Relaxed surfaces of TcIr7 (Fm-3m)

Miller indices refer to the conventional cell with roughly a = 7.7 Å. A slab's termination, or an adsorbate's site, needn't be the most stable one. Unless it was free, the lattice is the bulk crystal's, which may come from another functional.

A (111) slab (14 Ir and 2 Tc atoms), relaxed in RPBE with the first 8 atoms held:
16
Lattice="5.4911 0 0 -2.7456 4.7554 0 0 0 21.1652" pbc="T T F"
Ir 1.344 0.776 6.038
Ir 4.147 0.776 6.038
Ir 0 3.17 5.992
Ir 2.746 3.203 6.038
Tc 0 0 8.212
Ir 2.746 0 8.212
Ir -1.373 2.378 8.212
Ir 1.373 2.378 8.212
Ir 0 1.585 10.443
Ir 2.746 1.585 10.431
Ir -1.373 3.963 10.443
Ir 1.373 3.963 10.443
Ir 1.384 0.799 12.632
Ir 4.107 0.799 12.632
Tc 0 3.17 12.631
Ir 2.746 3.158 12.632

A (111) slab (14 Ir and 2 Tc atoms), relaxed in RPBE with the first 8 atoms held:
16
Lattice="5.4911 0 0 -2.7456 4.7554 0 0 0 21.1652" pbc="T T F"
Ir 1.382 0.798 6.022
Ir 4.109 0.798 6.022
Tc 0 3.17 6.027
Ir 2.746 3.159 6.022
Ir 0 1.585 8.212
Ir 2.746 1.585 8.212
Ir -1.373 3.963 8.212
Ir 1.373 3.963 8.212
Ir 2.746 0.001 10.416
Ir 1.374 2.377 10.416
Ir 4.117 2.377 10.416
Tc 0 0 10.536
Ir 1.35 0.779 12.629
Ir 4.141 0.779 12.629
Ir 2.746 3.197 12.629
Ir 0 3.17 12.663

A (111) slab with H2O added as an adsorbate (2 H, 14 Ir, 1 O and 2 Tc atoms), relaxed in RPBE with the first 8 atoms held:
19
Lattice="5.4911 0 0 -2.7456 4.7554 0 0 0 21.1652" pbc="T T F"
Ir 1.344 0.776 6.038
Ir 4.147 0.776 6.038
Ir 0 3.17 5.992
Ir 2.746 3.203 6.038
Tc 0 0 8.212
Ir 2.746 0 8.212
Ir -1.373 2.378 8.212
Ir 1.373 2.378 8.212
Ir 2.746 1.589 10.429
Ir 1.379 3.969 10.448
Ir 0 1.583 10.457
Ir -1.377 3.968 10.457
Ir 1.387 0.806 12.629
Ir 4.105 0.799 12.621
Ir 2.74 3.163 12.621
Tc 0.022 3.188 12.686
O -0.128 3.106 15.032
H -0.297 2.142 15.101
H -1.019 3.51 15.102

A (111) slab with H2O added as an adsorbate (2 H, 14 Ir, 1 O and 2 Tc atoms), relaxed in RPBE with the first 8 atoms held:
19
Lattice="5.4911 0 0 -2.7456 4.7554 0 0 0 21.1652" pbc="T T F"
Ir 1.382 0.798 6.022
Ir 4.109 0.798 6.022
Tc 0 3.17 6.027
Ir 2.746 3.159 6.022
Ir 0 1.585 8.212
Ir 2.746 1.585 8.212
Ir -1.373 3.963 8.212
Ir 1.373 3.963 8.212
Ir 2.75 0.003 10.424
Ir 1.374 2.377 10.422
Ir 4.116 2.37 10.424
Tc -2.743 4.754 10.547
Ir 1.369 0.781 12.623
Ir 4.135 0.787 12.65
Ir 0.012 3.163 12.635
Ir 2.755 3.181 12.622
O 4.095 0.727 15.287
H -0.421 0.751 15.329
H 1.145 4.528 15.278

A (111) slab with NH3 added as an adsorbate (3 H, 14 Ir, 1 N and 2 Tc atoms), relaxed in RPBE with the first 8 atoms held:
20
Lattice="5.4911 0 0 -2.7456 4.7554 0 0 0 21.1652" pbc="T T F"
Ir 1.344 0.776 6.038
Ir 4.147 0.776 6.038
Ir 0 3.17 5.992
Ir 2.746 3.203 6.038
Tc 0 0 8.212
Ir 2.746 0 8.212
Ir -1.373 2.378 8.212
Ir 1.373 2.378 8.212
Ir 2.746 1.586 10.428
Ir 0 1.579 10.453
Ir -1.379 3.968 10.453
Ir 1.379 3.968 10.453
Ir 1.386 0.804 12.625
Ir 4.105 0.804 12.625
Ir 2.746 3.156 12.624
Tc 0 3.173 12.71
N 0 3.186 14.956
H 0 2.224 15.297
H -0.837 3.674 15.279
H 0.837 3.674 15.279

A (111) slab with NH3 added as an adsorbate (3 H, 14 Ir, 1 N and 2 Tc atoms), relaxed in RPBE with the first 8 atoms held:
20
Lattice="5.4911 0 0 -2.7456 4.7554 0 0 0 21.1652" pbc="T T F"
Ir 1.382 0.798 6.022
Ir 4.109 0.798 6.022
Tc 0 3.17 6.027
Ir 2.746 3.159 6.022
Ir 0 1.585 8.212
Ir 2.746 1.585 8.212
Ir -1.373 3.963 8.212
Ir 1.373 3.963 8.212
Ir -1.369 2.38 10.425
Ir 1.37 2.38 10.425
Ir 0 4.752 10.425
Tc 0 0 10.533
Ir 1.356 0.783 12.618
Ir 4.135 0.783 12.618
Ir 2.746 3.189 12.618
Ir 0 3.17 12.716
N -0.001 3.169 14.908
H -0.029 2.201 15.238
H 0.851 3.628 15.239
H -0.824 3.677 15.238
